Relaxed structures from a DFT study of S on C's site at the Si core of the basal 30° Shockley partial in SiC (P63mc)

They can include metastable forms and reference structures, such as a clean host or a free molecule. Learned potentials proposed many of the starting structures, and made any amorphous part.

The defect in the dipole's cell (C447SSi448), relaxed in r2SCAN:
896
Lattice="19.1785 -20.1684 -0.681 18.2296 20.1684 0.7312 0 0 12.3107" pbc="T T T"
Si 11.868 0.266 0.045
Si 20.818 -2.191 0.134
C 15.394 -0.326 0.087
C 17.267 -17.962 0.191
Si 20.83 -17.357 0.191
C 20.885 -15.449 0.247
C 20.898 -5.353 0.243
Si 19.102 -4.718 0.23
C 19.053 -2.829 0.159
C 24.433 -2.795 0.186
Si 15.488 -2.213 0.194
Si 26.212 -2.132 0.198
C 15.55 -15.437 0.288
Si 19.089 -14.856 0.261
C 19.122 -12.948 0.299
C 24.51 -12.93 0.321
Si 20.931 -12.62 0.301
Si 15.585 -12.288 0.33
C 15.582 -10.4 0.328
S 20.937 -10.414 0.303
Si 17.349 -9.767 0.304
Si 23.026 -9.661 0.33
C 17.357 -7.873 0.283
C 22.73 -7.831 0.318
Si 15.57 -7.255 0.299
Si 20.918 -7.238 0.283
C 15.558 -5.371 0.272
Si 13.775 -4.752 0.312
Si 24.481 -4.686 0.279
C 13.74 -2.86 0.276
Si 10.248 -2.317 0.336
C 13.807 -12.903 0.369
C 10.253 -10.39 0.429
C 26.306 -10.405 0.386
Si 12.031 -9.774 0.378
C 12.029 -7.892 0.357
Si 10.248 -7.285 0.417
Si 26.295 -7.205 0.393
C 10.247 -5.413 0.421
C 26.284 -5.295 0.359
Si 28.089 -9.77 0.451
C 28.072 -7.856 0.477
Si 8.476 -4.785 0.495
Si 29.898 -4.698 0.543
C 8.485 -2.907 0.533
C 31.674 -5.351 0.596
C 29.94 -2.801 0.603
Si 4.996 -2.224 0.647
Si 8.666 0.247 0.589
C 3.218 -2.848 0.663
Si 31.754 -2.192 0.689
C 5.072 -0.331 0.744
C 31.879 -0.298 0.836
Si 3.322 0.305 0.774
Si 35.419 0.316 0.836
Si 30.143 0.345 0.91
C 3.425 2.196 0.871
Si 7.051 2.781 0.935
C 8.849 2.114 0.987
C 30.201 2.242 1.026
Si 33.737 2.84 0.962
C 7.094 4.682 0.995
Si 5.31 5.327 0.966
Si 7.128 7.857 1.045
Si 28.48 2.972 1.142
Si 10.7 5.296 1.122
Si 32.015 5.373 1.072
C 10.695 7.212 1.126
C 28.489 4.828 1.164
Si 26.709 5.421 1.241
C 26.707 7.298 1.233
Si 12.477 7.853 1.206
Si 28.486 7.905 1.175
C 12.47 9.753 1.216
Si 24.924 10.399 1.228
C 24.927 12.28 1.223
Si 12.476 12.923 1.247
C 24.997 2.255 1.315
C 12.499 4.684 1.258
C 23.182 4.754 1.322
Si 16.078 5.35 1.327
Si 21.404 5.374 1.343
C 16.054 7.246 1.283
C 21.384 7.265 1.31
Si 17.829 7.876 1.304
Si 23.153 7.897 1.285
C 17.82 9.765 1.292
C 23.148 9.776 1.266
Si 14.253 10.389 1.261
Si 19.597 10.399 1.292
C 14.255 12.29 1.281
C 19.603 12.291 1.298
Si 17.828 12.914 1.307
Si 23.157 12.908 1.269
C 17.852 14.802 1.337
C 23.173 14.79 1.299
Si 16.081 15.436 1.337
Si 21.408 15.428 1.335
Si 25.074 0.356 1.437
C 14.341 2.191 1.422
C 19.706 2.218 1.427
Si 12.524 2.786 1.353
Si 17.918 2.84 1.426
Si 23.223 2.868 1.372
C 17.866 4.727 1.358
C 16.131 17.33 1.398
Si 17.92 17.96 1.414
C 23.342 -0.293 1.526
Si 19.806 0.325 1.535
C 18 19.853 1.492
C 18.059 -0.318 1.575
Si 14.451 0.302 1.6
C 19.929 -17.968 1.719
Si 18.163 -17.342 1.742
C 16.392 -2.84 1.733
C 21.73 -2.817 1.695
Si 18.148 -2.203 1.687
Si 23.503 -2.174 1.691
C 12.662 -0.35 1.693
C 18.21 -15.451 1.802
Si 21.806 -14.863 1.82
Si 16.44 -14.813 1.829
Si 18.242 -12.302 1.849
C 14.689 -7.878 1.848
C 20.017 -7.842 1.842
Si 18.221 -7.227 1.82
C 18.22 -5.351 1.781
C 23.586 -5.321 1.823
Si 16.432 -4.729 1.794
Si 21.785 -4.707 1.778
C 27.208 -2.718 1.817
Si 12.825 -2.231 1.807
C 21.839 -12.951 1.86
C 16.469 -12.916 1.864
Si 12.921 -12.276 1.918
Si 23.626 -12.306 1.863
C 12.921 -10.397 1.909
C 18.22 -10.407 1.853
C 23.65 -10.4 1.895
Si 14.689 -9.768 1.87
Si 25.436 -9.754 1.927
C 25.397 -7.842 1.925
Si 12.905 -7.264 1.884
Si 23.617 -7.203 1.879
C 12.891 -5.377 1.868
Si 11.109 -4.756 1.943
Si 27.196 -4.649 1.905
C 11.065 -2.831 1.95
Si 9.36 -9.774 1.976
C 9.359 -7.898 1.962
Si 7.586 -7.276 2.022
Si 28.972 -7.222 2.034
C 7.596 -5.401 2.044
Si 19.888 -9.669 2.092
C 28.978 -5.317 2.051
Si 5.836 -4.751 2.103
Si 7.663 -2.26 2.115
Si 29.054 -2.157 2.144
Si 32.583 -4.723 2.159
C 5.875 -2.858 2.161
C 32.631 -2.827 2.227
Si 2.346 -2.213 2.213
C 7.826 -0.369 2.192
Si 34.431 -2.204 2.265
C 2.418 -0.319 2.291
Si 0.665 0.311 2.313
Si 6.025 0.282 2.274
Si 27.636 0.552 2.347
C 34.519 -0.31 2.364
Si 32.761 0.328 2.401
C 6.128 2.168 2.442
Si 4.349 2.805 2.427
C 29.274 -0.292 2.455
C 32.843 2.217 2.496
C 4.404 4.7 2.489
Si 9.782 2.727 2.618
Si 31.092 2.86 2.566
C 9.794 4.645 2.626
C 31.123 4.75 2.616
Si 8.005 5.306 2.56
C 8.015 7.22 2.59
C 27.619 2.37 2.706
Si 29.369 5.418 2.696
C 29.375 7.296 2.706
Si 9.8 7.85 2.655
C 9.797 9.756 2.682
Si 11.578 10.393 2.746
Si 25.852 2.92 2.825
C 25.827 4.792 2.799
Si 13.397 5.329 2.799
Si 24.054 5.398 2.845
C 13.378 7.231 2.761
C 18.722 7.255 2.85
C 24.042 7.283 2.821
Si 15.157 7.866 2.811
Si 20.494 7.885 2.846
Si 25.816 7.904 2.778
C 15.147 9.758 2.806
C 20.486 9.77 2.829
C 25.813 9.777 2.759
Si 16.928 10.394 2.828
Si 22.261 10.402 2.809
C 11.573 12.3 2.772
C 16.933 12.29 2.841
C 22.267 12.29 2.81
Si 15.155 12.914 2.829
Si 20.495 12.913 2.838
C 11.608 2.136 2.895
C 22.356 2.233 2.93
Si 15.239 2.826 2.949
C 15.193 4.714 2.867
C 20.527 4.738 2.893
Si 18.746 5.362 2.89
C 15.178 14.806 2.861
C 20.516 14.799 2.868
Si 18.748 15.433 2.886
C 18.793 17.326 2.943
C 26.054 -0.244 2.99
Si 22.446 0.34 3.047
C 17.038 2.208 2.975
Si 20.577 2.851 2.952
C 15.403 -0.331 3.132
C 20.699 -0.307 3.093
Si 17.149 0.314 3.089
C 19.05 -2.828 3.24
Si 20.815 -2.192 3.215
C 17.265 -17.963 3.27
Si 20.831 -17.35 3.273
C 20.885 -15.456 3.334
Si 19.113 -14.821 3.343
C 15.559 -5.371 3.347
C 20.898 -5.339 3.325
Si 19.101 -4.718 3.312
C 13.741 -2.864 3.333
C 24.45 -2.78 3.264
Si 15.489 -2.217 3.259
Si 26.24 -2.112 3.282
Si 11.791 0.256 3.295
C 15.549 -15.438 3.365
C 13.804 -12.904 3.446
C 19.146 -12.917 3.377
C 24.511 -12.927 3.401
Si 15.58 -12.291 3.41
Si 20.93 -12.303 3.389
C 15.573 -10.404 3.409
C 20.94 -10.403 3.414
Si 17.337 -9.769 3.402
Si 22.728 -9.76 3.415
C 12.029 -7.892 3.434
C 17.352 -7.875 3.362
C 22.706 -7.857 3.394
Si 15.57 -7.254 3.379
Si 20.925 -7.217 3.382
C 26.287 -5.293 3.437
Si 13.777 -4.754 3.385
Si 24.486 -4.678 3.361
C 10.251 -10.389 3.507
C 26.308 -10.404 3.472
Si 12.029 -9.775 3.454
Si 28.089 -9.767 3.534
Si 10.248 -7.286 3.486
Si 26.297 -7.204 3.475
C 10.245 -5.415 3.492
C 28.074 -7.854 3.556
Si 8.473 -4.79 3.583
Si 29.897 -4.699 3.626
C 8.473 -2.918 3.644
Si 10.227 -2.315 3.596
C 31.674 -5.351 3.674
C 3.219 -2.848 3.735
C 29.936 -2.803 3.693
Si 4.997 -2.224 3.717
Si 31.749 -2.187 3.774
C 5.081 -0.33 3.788
Si 3.327 0.306 3.831
Si 8.592 0.262 3.838
C 31.859 -0.295 3.933
Si 35.42 0.316 3.915
C 3.427 2.197 3.946
Si 30.102 0.353 4.006
Si 7.037 2.797 4.02
Si 33.736 2.84 4.039
Si 5.307 5.336 4.049
C 8.814 2.137 4.084
C 30.204 2.241 4.11
C 7.086 4.692 4.075
Si 32.015 5.372 4.15
Si 7.125 7.857 4.125
C 10.218 -0.506 4.158
Si 28.474 2.928 4.23
C 28.485 4.803 4.246
Si 10.702 5.296 4.197
C 10.695 7.212 4.202
C 12.505 4.689 4.329
Si 26.711 5.416 4.32
C 26.708 7.295 4.311
Si 12.478 7.852 4.284
Si 28.485 7.907 4.253
C 12.471 9.753 4.294
C 23.148 9.777 4.343
Si 14.254 10.389 4.339
Si 24.924 10.4 4.305
C 24.927 12.281 4.299
Si 12.476 12.923 4.326
Si 23.157 12.908 4.344
C 24.997 2.264 4.39
Si 12.537 2.797 4.424
Si 23.224 2.869 4.446
C 17.865 4.726 4.436
C 23.181 4.756 4.399
Si 16.077 5.349 4.405
Si 21.405 5.375 4.42
C 16.054 7.245 4.361
C 21.384 7.266 4.387
Si 17.829 7.876 4.382
Si 23.153 7.897 4.362
C 17.82 9.764 4.369
Si 19.597 10.398 4.369
C 14.255 12.29 4.359
C 19.603 12.291 4.376
Si 17.828 12.914 4.385
C 17.852 14.802 4.416
C 23.173 14.791 4.372
Si 16.081 15.436 4.415
Si 21.408 15.429 4.41
Si 25.114 0.374 4.498
C 14.358 2.193 4.494
C 19.703 2.218 4.506
Si 17.915 2.838 4.505
C 16.131 17.33 4.475
Si 17.921 17.96 4.492
C 23.363 -0.284 4.587
Si 19.796 0.325 4.614
C 18 19.853 4.571
C 18.041 -0.317 4.655
Si 14.536 0.3 4.662
C 19.93 -17.969 4.797
Si 18.165 -17.337 4.816
C 16.382 -2.839 4.811
C 21.736 -2.812 4.771
Si 18.141 -2.203 4.766
Si 23.508 -2.165 4.763
C 12.847 -0.366 4.75
C 18.213 -15.443 4.873
Si 16.443 -14.81 4.905
Si 21.793 -14.82 4.882
C 16.47 -12.913 4.939
C 21.823 -12.918 4.918
Si 18.248 -12.293 4.925
Si 23.611 -12.294 4.934
C 18.252 -10.402 4.923
C 23.618 -10.393 4.95
Si 20.028 -9.761 4.942
C 14.698 -7.891 4.926
C 20.028 -7.865 4.907
Si 18.239 -7.246 4.897
Si 23.605 -7.224 4.941
C 12.924 -5.417 4.945
C 18.22 -5.359 4.859
C 23.585 -5.329 4.894
Si 16.432 -4.732 4.872
Si 21.789 -4.702 4.856
C 27.2 -2.728 4.898
Si 12.871 -2.258 4.881
Si 12.92 -12.275 4.995
C 12.918 -10.396 4.988
Si 14.689 -9.776 4.952
Si 25.404 -9.757 4.997
C 9.361 -7.89 5.04
C 25.392 -7.844 4.998
Si 12.922 -7.284 4.962
Si 11.149 -4.836 5.018
Si 27.194 -4.652 4.984
C 11.166 -3.007 5.019
Si 9.36 -9.77 5.054
Si 7.585 -7.278 5.101
Si 28.972 -7.224 5.113
C 7.588 -5.406 5.124
C 28.976 -5.321 5.13
Si 5.826 -4.757 5.182
Si 32.585 -4.724 5.236
C 5.842 -2.871 5.24
Si 7.6 -2.252 5.197
Si 29.025 -2.145 5.223
C 32.636 -2.83 5.302
Si 2.353 -2.212 5.29
Si 34.433 -2.204 5.341
C 7.614 -0.359 5.293
C 2.436 -0.318 5.367
C 34.525 -0.31 5.44
Si 0.672 0.311 5.391
Si 5.927 0.301 5.364
C 29.161 -0.261 5.516
Si 32.773 0.329 5.47
C 6.101 2.186 5.522
Si 4.334 2.827 5.509
C 32.846 2.218 5.574
Si 31.096 2.863 5.642
C 4.391 4.718 5.567
Si 8.007 5.308 5.637
Si 9.8 2.74 5.685
C 9.8 4.652 5.702
C 31.125 4.752 5.694
C 8.015 7.22 5.668
Si 9.8 7.848 5.734
C 27.59 2.374 5.779
Si 29.37 5.42 5.765
C 13.378 7.228 5.839
C 29.375 7.297 5.78
C 9.798 9.755 5.76
C 25.813 9.779 5.836
Si 11.578 10.392 5.824
C 11.574 12.3 5.85
C 10.244 -0.514 5.897
Si 25.837 2.931 5.9
C 15.191 4.713 5.948
C 25.821 4.799 5.878
Si 13.395 5.326 5.88
Si 24.051 5.402 5.923
C 18.722 7.255 5.927
C 24.041 7.285 5.899
Si 15.157 7.865 5.888
Si 20.494 7.885 5.924
Si 25.816 7.905 5.855
C 15.148 9.758 5.884
C 20.487 9.77 5.907
Si 16.928 10.393 5.906
Si 22.262 10.403 5.887
C 16.933 12.289 5.919
C 22.268 12.291 5.888
Si 15.155 12.914 5.907
Si 20.495 12.914 5.915
C 15.179 14.804 5.938
C 20.517 14.8 5.946
C 25.947 -0.282 6.046
C 11.639 2.155 5.954
C 22.359 2.233 6.007
Si 15.236 2.825 6.03
Si 20.578 2.85 6.029
C 20.529 4.737 5.971
Si 18.747 5.362 5.967
Si 18.749 15.434 5.963
C 18.797 17.328 6.021
Si 22.458 0.341 6.114
Si 27.59 0.556 6.142
C 17.035 2.208 6.057
C 15.395 -0.328 6.242
C 20.707 -0.306 6.166
Si 11.867 0.266 6.201
Si 17.144 0.315 6.186
C 17.267 -17.96 6.346
Si 20.831 -17.344 6.348
C 19.052 -2.828 6.315
C 24.433 -2.796 6.342
Si 15.489 -2.215 6.349
Si 20.818 -2.191 6.289
C 15.55 -15.436 6.443
C 20.885 -15.449 6.404
Si 19.113 -14.815 6.417
C 17.355 -7.88 6.439
Si 20.921 -7.231 6.439
C 15.559 -5.373 6.428
C 20.898 -5.343 6.398
Si 19.104 -4.721 6.385
Si 24.479 -4.69 6.434
C 13.741 -2.861 6.431
Si 26.211 -2.132 6.353
C 13.804 -12.903 6.524
C 19.146 -12.916 6.453
C 24.507 -12.925 6.476
Si 15.583 -12.288 6.486
Si 20.929 -12.296 6.455
C 15.58 -10.402 6.484
C 20.937 -10.399 6.46
C 26.296 -10.403 6.541
Si 12.027 -9.774 6.533
Si 17.354 -9.777 6.459
Si 22.723 -9.758 6.48
C 12.027 -7.892 6.512
C 22.706 -7.856 6.473
Si 15.574 -7.258 6.454
Si 26.292 -7.207 6.548
C 26.284 -5.296 6.515
Si 13.777 -4.753 6.467
Si 10.247 -2.316 6.491
C 10.25 -10.39 6.584
Si 28.081 -9.769 6.607
C 28.071 -7.855 6.632
Si 10.247 -7.284 6.573
C 10.246 -5.413 6.576
Si 8.476 -4.784 6.65
Si 29.899 -4.697 6.698
C 8.485 -2.907 6.689
Si 8.665 0.248 6.744
C 31.675 -5.351 6.751
C 3.218 -2.848 6.818
C 29.94 -2.801 6.759
Si 4.996 -2.223 6.803
Si 31.754 -2.192 6.844
C 5.072 -0.33 6.9
Si 3.322 0.309 6.929
C 31.878 -0.299 6.991
Si 35.419 0.318 6.991
C 3.424 2.199 7.026
Si 30.142 0.345 7.066
C 8.848 2.115 7.142
Si 7.049 2.784 7.09
Si 33.737 2.842 7.117
Si 5.307 5.336 7.121
C 30.2 2.242 7.181
C 7.092 4.684 7.151
Si 32.015 5.372 7.227
Si 7.119 7.859 7.2
Si 28.479 2.972 7.298
C 28.489 4.828 7.32
Si 10.701 5.296 7.278
C 10.696 7.211 7.281
Si 28.485 7.905 7.33
C 12.5 4.684 7.413
Si 26.709 5.421 7.397
C 16.055 7.246 7.439
C 26.706 7.298 7.388
Si 12.478 7.853 7.362
Si 23.153 7.897 7.44
C 12.472 9.753 7.371
C 17.82 9.765 7.447
C 23.148 9.776 7.421
Si 14.254 10.389 7.416
Si 19.598 10.398 7.447
Si 24.924 10.399 7.383
C 14.256 12.29 7.436
C 24.927 12.28 7.378
Si 12.477 12.923 7.403
Si 23.157 12.908 7.424
C 24.998 2.255 7.471
Si 12.524 2.786 7.508
Si 23.223 2.868 7.527
C 17.866 4.727 7.513
C 23.182 4.755 7.478
Si 16.078 5.35 7.483
Si 21.404 5.374 7.498
C 21.384 7.265 7.465
Si 17.83 7.876 7.459
C 19.604 12.291 7.454
Si 17.828 12.914 7.462
C 17.852 14.802 7.493
C 23.172 14.79 7.454
Si 16.081 15.435 7.492
Si 21.408 15.429 7.49
Si 25.075 0.357 7.592
C 14.341 2.191 7.577
C 19.706 2.219 7.583
Si 17.918 2.84 7.582
C 16.131 17.33 7.553
Si 17.92 17.96 7.57
C 17.999 19.853 7.648
C 18.059 -0.318 7.73
C 23.343 -0.292 7.681
Si 19.806 0.326 7.69
Si 18.148 -2.203 7.841
Si 23.503 -2.173 7.845
C 12.663 -0.35 7.849
Si 14.451 0.301 7.755
C 19.928 -17.968 7.872
Si 18.165 -17.334 7.894
Si 21.795 -14.824 7.949
C 18.223 -5.36 7.935
Si 16.437 -4.733 7.947
Si 21.787 -4.704 7.928
C 16.393 -2.842 7.888
C 21.732 -2.814 7.851
C 18.214 -15.442 7.95
Si 16.444 -14.81 7.981
C 16.47 -12.914 8.017
C 21.824 -12.921 7.99
Si 18.248 -12.293 7.989
Si 23.611 -12.293 8.014
C 18.252 -10.403 7.99
C 23.618 -10.393 8.022
Si 14.685 -9.769 8.02
Si 20.027 -9.761 7.971
C 14.687 -7.878 8.001
C 20.028 -7.865 7.975
Si 12.905 -7.264 8.038
Si 18.24 -7.246 7.968
Si 23.604 -7.224 8.012
C 12.89 -5.378 8.022
C 23.584 -5.329 7.975
C 27.208 -2.718 7.972
Si 12.826 -2.231 7.962
Si 12.92 -12.276 8.072
C 12.917 -10.397 8.063
Si 9.359 -9.774 8.132
Si 25.403 -9.756 8.066
C 9.359 -7.898 8.117
C 25.391 -7.844 8.076
Si 11.109 -4.756 8.098
Si 27.197 -4.649 8.058
C 11.065 -2.831 8.105
Si 7.586 -7.276 8.177
Si 28.972 -7.222 8.188
C 7.596 -5.401 8.199
C 28.978 -5.317 8.205
Si 5.836 -4.751 8.259
Si 32.583 -4.723 8.314
C 5.874 -2.858 8.316
Si 7.663 -2.259 8.27
Si 29.054 -2.157 8.299
C 7.825 -0.368 8.348
C 32.631 -2.827 8.382
Si 2.346 -2.212 8.368
Si 34.431 -2.204 8.42
C 2.418 -0.318 8.445
Si 6.024 0.285 8.429
C 34.518 -0.31 8.518
Si 0.664 0.312 8.467
Si 27.636 0.552 8.502
C 29.274 -0.292 8.61
Si 32.761 0.328 8.556
C 6.125 2.172 8.597
Si 4.345 2.815 8.582
C 4.396 4.711 8.643
C 32.842 2.216 8.65
Si 31.091 2.86 8.722
Si 8.005 5.307 8.714
C 8.014 7.22 8.743
Si 9.782 2.727 8.773
C 9.794 4.645 8.781
C 31.123 4.75 8.771
Si 9.799 7.849 8.809
C 9.798 9.755 8.832
C 27.619 2.37 8.861
Si 29.368 5.418 8.851
C 13.379 7.231 8.916
C 29.374 7.295 8.861
Si 25.816 7.904 8.934
C 25.812 9.777 8.915
Si 11.578 10.392 8.899
C 11.574 12.3 8.926
C 11.608 2.136 9.05
Si 25.852 2.92 8.981
C 15.193 4.714 9.022
C 20.527 4.738 9.049
C 25.826 4.792 8.954
Si 13.397 5.329 8.954
Si 18.746 5.362 9.045
Si 24.054 5.398 9.001
C 18.722 7.255 9.005
C 24.042 7.283 8.977
Si 15.157 7.866 8.966
Si 20.494 7.885 9.001
C 15.148 9.758 8.962
C 20.486 9.77 8.985
Si 16.928 10.394 8.983
Si 22.261 10.402 8.965
C 16.933 12.29 8.996
C 22.267 12.29 8.965
Si 15.155 12.914 8.985
Si 20.495 12.913 8.993
C 15.178 14.805 9.016
C 20.516 14.799 9.023
Si 18.748 15.433 9.041
C 26.054 -0.244 9.146
C 17.038 2.208 9.13
C 22.356 2.233 9.085
Si 15.239 2.826 9.104
Si 20.577 2.851 9.107
C 18.794 17.326 9.098
C 20.699 -0.307 9.248
Si 17.149 0.314 9.244
Si 22.446 0.34 9.202
C 15.403 -0.331 9.286
C 17.266 -17.964 9.421
Si 20.831 -17.35 9.42
C 19.05 -2.828 9.395
C 24.45 -2.781 9.417
Si 15.489 -2.217 9.413
Si 20.815 -2.191 9.369
Si 26.24 -2.112 9.436
Si 11.791 0.256 9.449
C 20.885 -15.456 9.474
C 15.549 -15.438 9.518
Si 19.112 -14.822 9.492
C 19.144 -12.917 9.53
Si 20.928 -12.303 9.519
C 20.939 -10.403 9.505
Si 17.337 -9.769 9.513
Si 22.726 -9.759 9.546
C 17.351 -7.874 9.512
Si 15.569 -7.254 9.529
Si 20.924 -7.216 9.497
C 15.559 -5.37 9.502
C 20.897 -5.338 9.473
Si 13.777 -4.753 9.539
Si 19.101 -4.718 9.46
Si 24.486 -4.679 9.507
C 13.741 -2.864 9.487
C 13.804 -12.904 9.601
C 24.51 -12.927 9.552
Si 15.579 -12.291 9.559
C 15.573 -10.403 9.553
C 26.308 -10.404 9.61
Si 12.029 -9.775 9.609
C 12.029 -7.892 9.589
C 22.705 -7.856 9.551
Si 10.248 -7.286 9.641
Si 26.296 -7.204 9.619
C 10.245 -5.415 9.647
C 26.286 -5.293 9.589
C 10.251 -10.389 9.662
Si 28.089 -9.767 9.679
C 28.073 -7.854 9.708
Si 8.473 -4.79 9.739
C 31.674 -5.351 9.829
Si 29.897 -4.699 9.78
C 8.473 -2.918 9.799
C 29.936 -2.803 9.848
Si 10.227 -2.316 9.752
C 3.219 -2.848 9.89
Si 4.998 -2.224 9.872
Si 31.749 -2.187 9.929
C 5.081 -0.33 9.943
Si 3.327 0.306 9.985
Si 8.592 0.262 9.994
C 31.859 -0.295 10.088
Si 35.42 0.316 10.068
C 3.427 2.197 10.1
Si 30.103 0.353 10.161
C 8.814 2.137 10.239
Si 7.036 2.797 10.174
Si 33.736 2.84 10.192
C 7.086 4.692 10.229
Si 5.306 5.336 10.196
C 10.218 -0.506 10.313
C 30.204 2.241 10.266
Si 32.016 5.372 10.304
Si 7.124 7.857 10.275
Si 28.474 2.928 10.385
C 28.485 4.803 10.401
Si 10.702 5.296 10.352
C 10.695 7.211 10.357
Si 12.478 7.852 10.439
Si 28.485 7.907 10.408
C 12.471 9.753 10.448
C 24.997 2.264 10.545
C 12.505 4.688 10.484
Si 26.711 5.416 10.475
C 16.054 7.245 10.517
C 21.384 7.266 10.542
C 26.708 7.295 10.466
Si 17.829 7.876 10.537
Si 23.153 7.897 10.517
C 17.82 9.764 10.525
C 23.148 9.777 10.499
Si 14.254 10.389 10.494
Si 19.597 10.398 10.525
Si 24.924 10.4 10.46
C 14.255 12.29 10.514
C 19.604 12.291 10.532
C 24.927 12.281 10.455
Si 12.476 12.923 10.48
Si 17.828 12.914 10.54
Si 23.157 12.908 10.499
C 23.173 14.791 10.527
C 14.358 2.193 10.649
Si 12.537 2.796 10.579
Si 23.224 2.869 10.602
C 17.865 4.726 10.592
C 23.181 4.755 10.555
Si 16.077 5.349 10.561
Si 21.405 5.375 10.575
C 17.852 14.802 10.571
Si 16.081 15.436 10.57
Si 21.409 15.429 10.565
C 16.131 17.33 10.631
Si 17.921 17.959 10.647
C 23.363 -0.285 10.742
Si 25.114 0.373 10.653
C 19.703 2.218 10.662
Si 17.915 2.838 10.66
C 18 19.853 10.726
Si 19.882 -9.665 10.813
C 18.041 -0.317 10.811
Si 14.536 0.3 10.817
Si 19.796 0.325 10.769
C 19.93 -17.97 10.948
C 21.734 -2.814 10.927
Si 18.141 -2.202 10.92
Si 23.508 -2.167 10.917
C 12.847 -0.365 10.905
Si 18.163 -17.345 10.967
C 18.209 -15.453 11.021
Si 21.802 -14.859 11.011
C 20.015 -7.838 11.038
Si 18.218 -7.225 11.044
C 18.216 -5.349 11.013
C 23.587 -5.321 11.046
Si 16.427 -4.726 11.026
Si 21.787 -4.705 11.006
C 16.381 -2.836 10.967
Si 12.871 -2.258 11.036
Si 16.439 -14.813 11.057
C 16.468 -12.915 11.092
C 21.835 -12.95 11.05
Si 12.922 -12.275 11.15
Si 18.241 -12.303 11.065
Si 23.624 -12.305 11.086
C 12.921 -10.396 11.141
C 18.219 -10.408 11.06
C 23.647 -10.401 11.078
Si 14.694 -9.775 11.101
Si 25.436 -9.754 11.137
C 14.7 -7.891 11.08
C 25.397 -7.841 11.149
Si 12.922 -7.284 11.117
Si 23.616 -7.204 11.075
C 12.924 -5.417 11.1
Si 27.194 -4.653 11.137
C 27.199 -2.728 11.053
Si 9.361 -9.771 11.21
C 9.362 -7.891 11.196
Si 11.149 -4.836 11.173
C 11.166 -3.007 11.174
Si 7.585 -7.278 11.256
Si 28.971 -7.224 11.266
C 7.588 -5.406 11.28
C 28.975 -5.321 11.284
Si 5.826 -4.757 11.337
Si 32.584 -4.724 11.391
C 5.842 -2.872 11.395
Si 7.6 -2.253 11.352
Si 2.353 -2.213 11.445
Si 29.025 -2.146 11.378
C 7.615 -0.361 11.448
C 32.636 -2.83 11.457
Si 34.433 -2.204 11.496
C 2.437 -0.319 11.521
Si 0.673 0.309 11.545
Si 5.929 0.298 11.519
C 34.526 -0.31 11.594
Si 32.773 0.329 11.625
C 29.161 -0.262 11.671
C 6.104 2.182 11.677
C 32.847 2.218 11.729
Si 4.338 2.819 11.663
C 4.398 4.708 11.721
Si 9.801 2.739 11.84
Si 31.096 2.863 11.797
C 31.125 4.752 11.849
Si 8.007 5.307 11.79
C 8.015 7.22 11.821
C 27.59 2.374 11.934
C 9.8 4.652 11.857
Si 29.37 5.42 11.92
C 29.376 7.297 11.936
Si 9.8 7.849 11.888
C 9.798 9.756 11.91
C 25.821 4.799 12.034
Si 13.395 5.326 12.035
C 13.377 7.229 11.995
Si 15.156 7.865 12.044
Si 25.817 7.905 12.01
C 15.147 9.758 12.039
C 25.813 9.779 11.992
Si 11.578 10.393 11.977
Si 22.262 10.403 12.042
C 11.573 12.3 12.005
C 22.268 12.291 12.043
C 10.244 -0.515 12.052
C 11.639 2.155 12.109
Si 25.837 2.93 12.055
C 15.191 4.713 12.103
C 20.529 4.737 12.126
Si 18.747 5.362 12.122
Si 24.051 5.402 12.078
C 18.722 7.255 12.083
C 24.041 7.285 12.054
Si 20.494 7.885 12.079
C 20.487 9.77 12.062
Si 16.928 10.393 12.061
C 16.933 12.289 12.074
Si 15.155 12.914 12.062
Si 20.495 12.914 12.071
C 15.179 14.804 12.094
C 20.517 14.8 12.101
Si 18.749 15.434 12.119
C 25.947 -0.282 12.201
C 17.035 2.208 12.212
C 22.359 2.232 12.162
Si 15.235 2.825 12.185
Si 20.578 2.85 12.184
C 18.797 17.327 12.176
C 20.707 -0.307 12.321
Si 17.144 0.315 12.342
Si 22.458 0.34 12.269
Si 27.59 0.556 12.297
